Relaxed structures from a DFT study of B2H6 adsorbed on Si(100)-(2×1), with one H on each dimer atom

They can include metastable forms and reference structures, such as a clean host or a free molecule. Learned potentials proposed many of the starting structures, and made any amorphous part.

A slab (B2H30Si56), relaxed in r2SCAN+rVV10 with the first 32 atoms held:
88
Lattice="10.8715 0 0 0 10.8715 0 0 0 31" pbc="T T F"
H 0.806 0.806 5.006
H 6.239 0.804 5
H 1.912 1.912 5.006
H 7.35 1.914 5
H 3.524 3.524 5.006
H 8.957 3.522 5
H 4.63 4.63 5.006
H 10.068 4.632 5
H 0.804 6.239 5
H 6.242 6.242 5.006
H 7.348 7.348 5.006
H 1.914 7.35 5
H 3.522 8.957 5
H 8.959 8.959 5.006
H 4.632 10.068 5
H 10.066 10.066 5.006
Si 0 0 5.928
Si 5.436 0 5.928
Si 2.718 2.718 5.928
Si 8.154 2.718 5.928
Si 0 5.436 5.928
Si 5.436 5.436 5.928
Si 2.718 8.154 5.928
Si 8.154 8.154 5.928
Si 4.077 1.359 7.287
Si 9.513 1.359 7.287
Si 1.359 4.077 7.287
Si 6.795 4.077 7.287
Si 4.077 6.795 7.287
Si 9.513 6.795 7.287
Si 1.359 9.513 7.287
Si 6.795 9.513 7.287
Si 8.13 0.024 8.644
Si 5.459 2.694 8.644
Si 10.849 2.741 8.643
Si 8.177 5.413 8.643
Si 2.695 5.459 8.643
Si 0.023 8.131 8.643
Si 5.413 8.178 8.644
Si 2.742 10.849 8.644
Si 1.36 1.36 9.917
Si 4.077 4.076 9.917
Si 6.795 6.796 9.917
Si 9.511 9.512 9.918
Si 6.793 1.357 10.086
Si 9.511 4.075 10.083
Si 1.36 6.795 10.082
Si 4.081 9.517 10.085
Si 0 0 11.23
Si 2.719 2.716 11.235
Si 5.436 5.436 11.23
Si 8.152 8.155 11.235
Si 5.437 0.002 11.495
Si 8.152 2.716 11.486
Si 10.87 5.435 11.479
Si 2.721 8.157 11.48
Si 9.589 1.28 12.725
Si 4 1.438 12.736
Si 1.432 4.002 12.72
Si 6.716 4.153 12.725
Si 4.154 6.721 12.719
Si 9.438 6.868 12.72
Si 6.874 9.436 12.736
Si 1.286 9.59 12.719
Si 2.204 0.51 13.943
Si 0.504 2.214 13.941
Si 4.918 3.241 13.944
Si 3.217 4.939 13.937
Si 7.65 5.94 13.941
Si 5.946 7.639 13.943
Si 10.375 8.652 13.937
Si 8.677 10.354 13.944
H 2.562 0.128 15.34
H 5.519 0.084 15.332
H 0.127 2.591 15.336
H 5.285 2.893 15.348
H 2.84 5.318 15.331
H 8.027 5.562 15.336
H 5.564 7.997 15.34
H 10.754 8.275 15.331
H 8.33 10.721 15.348
B 5.723 0.288 16.488
H 6.527 1.085 16.847
H 4.578 0.533 17.085
H 5.958 10.012 17.085
H 4.01 9.46 17.304
B 4.81 10.254 17.678
H 5.01 10.453 18.832

A slab (B2H30Si56), relaxed in r2SCAN+rVV10 with the first 32 atoms held:
88
Lattice="10.8715 0 0 0 10.8715 0 0 0 31" pbc="T T F"
H 0.806 0.806 5.006
H 6.239 0.804 5
H 1.912 1.912 5.006
H 7.35 1.914 5
H 3.524 3.524 5.006
H 8.957 3.522 5
H 4.63 4.63 5.006
H 10.068 4.632 5
H 0.804 6.239 5
H 6.242 6.242 5.006
H 7.348 7.348 5.006
H 1.914 7.35 5
H 3.522 8.957 5
H 8.959 8.959 5.006
H 4.632 10.068 5
H 10.066 10.066 5.006
Si 0 0 5.928
Si 5.436 0 5.928
Si 2.718 2.718 5.928
Si 8.154 2.718 5.928
Si 0 5.436 5.928
Si 5.436 5.436 5.928
Si 2.718 8.154 5.928
Si 8.154 8.154 5.928
Si 4.077 1.359 7.287
Si 9.513 1.359 7.287
Si 1.359 4.077 7.287
Si 6.795 4.077 7.287
Si 4.077 6.795 7.287
Si 9.513 6.795 7.287
Si 1.359 9.513 7.287
Si 6.795 9.513 7.287
Si 8.129 0.024 8.644
Si 5.459 2.693 8.643
Si 10.85 2.741 8.644
Si 8.177 5.414 8.643
Si 2.695 5.458 8.644
Si 0.023 8.13 8.644
Si 5.413 8.179 8.644
Si 2.743 10.849 8.644
Si 1.362 1.36 9.917
Si 4.076 4.074 9.917
Si 6.796 6.798 9.917
Si 9.51 9.512 9.917
Si 6.793 1.357 10.086
Si 9.513 4.077 10.083
Si 1.359 6.795 10.083
Si 4.079 9.515 10.086
Si 0 0 11.226
Si 2.722 2.715 11.239
Si 5.436 5.436 11.226
Si 8.151 8.156 11.238
Si 5.435 0.001 11.495
Si 8.153 2.717 11.481
Si 0.001 5.436 11.484
Si 2.719 8.155 11.481
Si 9.59 1.282 12.717
Si 4.001 1.435 12.741
Si 1.436 4 12.725
Si 6.718 4.154 12.718
Si 4.154 6.717 12.717
Si 9.437 6.871 12.725
Si 6.871 9.437 12.738
Si 1.282 9.59 12.718
Si 2.201 0.505 13.945
Si 0.503 2.211 13.941
Si 4.931 3.235 13.945
Si 3.225 4.933 13.941
Si 7.648 5.939 13.94
Si 5.942 7.637 13.942
Si 10.369 8.66 13.941
Si 8.67 10.365 13.942
H 2.55 0.115 15.342
H 0.121 2.587 15.335
H 5.322 2.886 15.342
H 2.849 5.315 15.335
H 8.022 5.558 15.335
H 5.553 7.987 15.338
H 10.749 8.285 15.335
H 8.32 10.755 15.338
H 5.442 10.857 15.475
B 5.289 0.142 16.646
H 4.51 0.932 17.072
H 6.46 0.351 17.202
H 5.066 9.846 17.205
H 7.015 9.268 17.34
B 6.236 10.057 17.767
H 6.08 10.218 18.934

A slab (B2H30Si56), relaxed in r2SCAN+rVV10 with the first 32 atoms held:
88
Lattice="10.8715 0 0 0 10.8715 0 0 0 31" pbc="T T F"
H 0.806 0.806 5.006
H 6.239 0.804 5
H 1.912 1.912 5.006
H 7.35 1.914 5
H 3.524 3.524 5.006
H 8.957 3.522 5
H 4.63 4.63 5.006
H 10.068 4.632 5
H 0.804 6.239 5
H 6.242 6.242 5.006
H 7.348 7.348 5.006
H 1.914 7.35 5
H 3.522 8.957 5
H 8.959 8.959 5.006
H 4.632 10.068 5
H 10.066 10.066 5.006
Si 0 0 5.928
Si 5.436 0 5.928
Si 2.718 2.718 5.928
Si 8.154 2.718 5.928
Si 0 5.436 5.928
Si 5.436 5.436 5.928
Si 2.718 8.154 5.928
Si 8.154 8.154 5.928
Si 4.077 1.359 7.287
Si 9.513 1.359 7.287
Si 1.359 4.077 7.287
Si 6.795 4.077 7.287
Si 4.077 6.795 7.287
Si 9.513 6.795 7.287
Si 1.359 9.513 7.287
Si 6.795 9.513 7.287
Si 8.13 0.025 8.644
Si 5.46 2.695 8.644
Si 10.848 2.741 8.644
Si 8.177 5.412 8.644
Si 2.695 5.459 8.643
Si 0.023 8.131 8.643
Si 5.413 8.177 8.643
Si 2.741 10.849 8.643
Si 1.358 1.359 9.917
Si 4.079 4.077 9.917
Si 6.795 6.794 9.917
Si 9.513 9.514 9.917
Si 6.797 1.361 10.086
Si 9.509 4.073 10.085
Si 1.359 6.794 10.083
Si 4.079 9.515 10.083
Si 10.87 0.002 11.235
Si 2.719 2.718 11.23
Si 5.438 5.435 11.235
Si 8.154 8.154 11.23
Si 5.438 0.003 11.486
Si 8.153 2.717 11.495
Si 10.869 5.433 11.48
Si 2.719 8.155 11.48
Si 9.59 1.28 12.736
Si 4.001 1.438 12.725
Si 1.433 4 12.719
Si 6.716 4.154 12.736
Si 4.152 6.722 12.72
Si 9.436 6.869 12.719
Si 6.874 9.437 12.724
Si 1.286 9.588 12.72
Si 2.215 0.504 13.941
Si 0.515 2.208 13.942
Si 4.914 3.236 13.944
Si 3.215 4.937 13.937
Si 7.644 5.951 13.942
Si 5.94 7.651 13.941
Si 10.373 8.651 13.937
Si 8.671 10.35 13.944
H 2.592 0.127 15.336
H 0.158 2.591 15.34
H 8.069 2.638 15.326
H 5.261 2.869 15.348
H 2.836 5.314 15.331
H 8.026 5.594 15.34
H 5.563 8.028 15.336
H 10.75 8.272 15.331
H 8.304 10.698 15.347
B 7.878 2.445 16.486
H 7.081 1.649 16.863
H 9.033 2.21 17.07
H 7.65 3.599 17.072
H 9.597 4.155 17.275
B 8.801 3.361 17.66
H 8.611 3.169 18.817

A slab (B2H30Si56), relaxed in r2SCAN+rVV10 with the first 32 atoms held:
88
Lattice="10.8715 0 0 0 10.8715 0 0 0 31" pbc="T T F"
H 0.806 0.806 5.006
H 6.239 0.804 5
H 1.912 1.912 5.006
H 7.35 1.914 5
H 3.524 3.524 5.006
H 8.957 3.522 5
H 4.63 4.63 5.006
H 10.068 4.632 5
H 0.804 6.239 5
H 6.242 6.242 5.006
H 7.348 7.348 5.006
H 1.914 7.35 5
H 3.522 8.957 5
H 8.959 8.959 5.006
H 4.632 10.068 5
H 10.066 10.066 5.006
Si 0 0 5.928
Si 5.436 0 5.928
Si 2.718 2.718 5.928
Si 8.154 2.718 5.928
Si 0 5.436 5.928
Si 5.436 5.436 5.928
Si 2.718 8.154 5.928
Si 8.154 8.154 5.928
Si 4.077 1.359 7.287
Si 9.513 1.359 7.287
Si 1.359 4.077 7.287
Si 6.795 4.077 7.287
Si 4.077 6.795 7.287
Si 9.513 6.795 7.287
Si 1.359 9.513 7.287
Si 6.795 9.513 7.287
Si 8.129 0.023 8.644
Si 5.459 2.693 8.644
Si 10.85 2.741 8.644
Si 8.177 5.414 8.644
Si 2.695 5.458 8.643
Si 0.022 8.131 8.644
Si 5.413 8.178 8.644
Si 2.743 10.848 8.644
Si 1.362 1.36 9.917
Si 4.076 4.074 9.917
Si 6.796 6.798 9.918
Si 9.509 9.511 9.917
Si 6.793 1.357 10.086
Si 9.513 4.077 10.083
Si 1.359 6.794 10.083
Si 4.079 9.515 10.086
Si 0 0 11.226
Si 2.721 2.715 11.238
Si 5.436 5.435 11.227
Si 8.15 8.157 11.239
Si 5.436 -0.001 11.495
Si 8.153 2.717 11.482
Si 0 5.436 11.484
Si 2.719 8.154 11.481
Si 9.59 1.281 12.718
Si 4.001 1.434 12.738
Si 1.435 4 12.725
Si 6.718 4.154 12.718
Si 4.154 6.716 12.718
Si 9.436 6.871 12.725
Si 6.87 9.437 12.742
Si 1.281 9.589 12.717
Si 2.201 0.506 13.942
Si 0.503 2.211 13.941
Si 4.929 3.233 13.943
Si 3.224 4.932 13.941
Si 7.647 5.938 13.941
Si 5.941 7.636 13.945
Si 10.368 8.66 13.941
Si 8.67 10.366 13.945
H 2.552 0.116 15.337
H 0.122 2.586 15.335
H 5.318 2.88 15.339
H 2.849 5.313 15.336
H 8.022 5.556 15.335
H 5.549 7.984 15.342
H 10.751 8.285 15.335
H 8.322 10.757 15.342
H 5.429 10.869 15.485
B 5.579 10.701 16.655
H 6.373 9.923 17.075
H 5.774 0.994 17.23
H 4.41 10.46 17.204
H 3.813 1.53 17.357
B 4.606 0.753 17.781
H 4.759 0.583 18.947
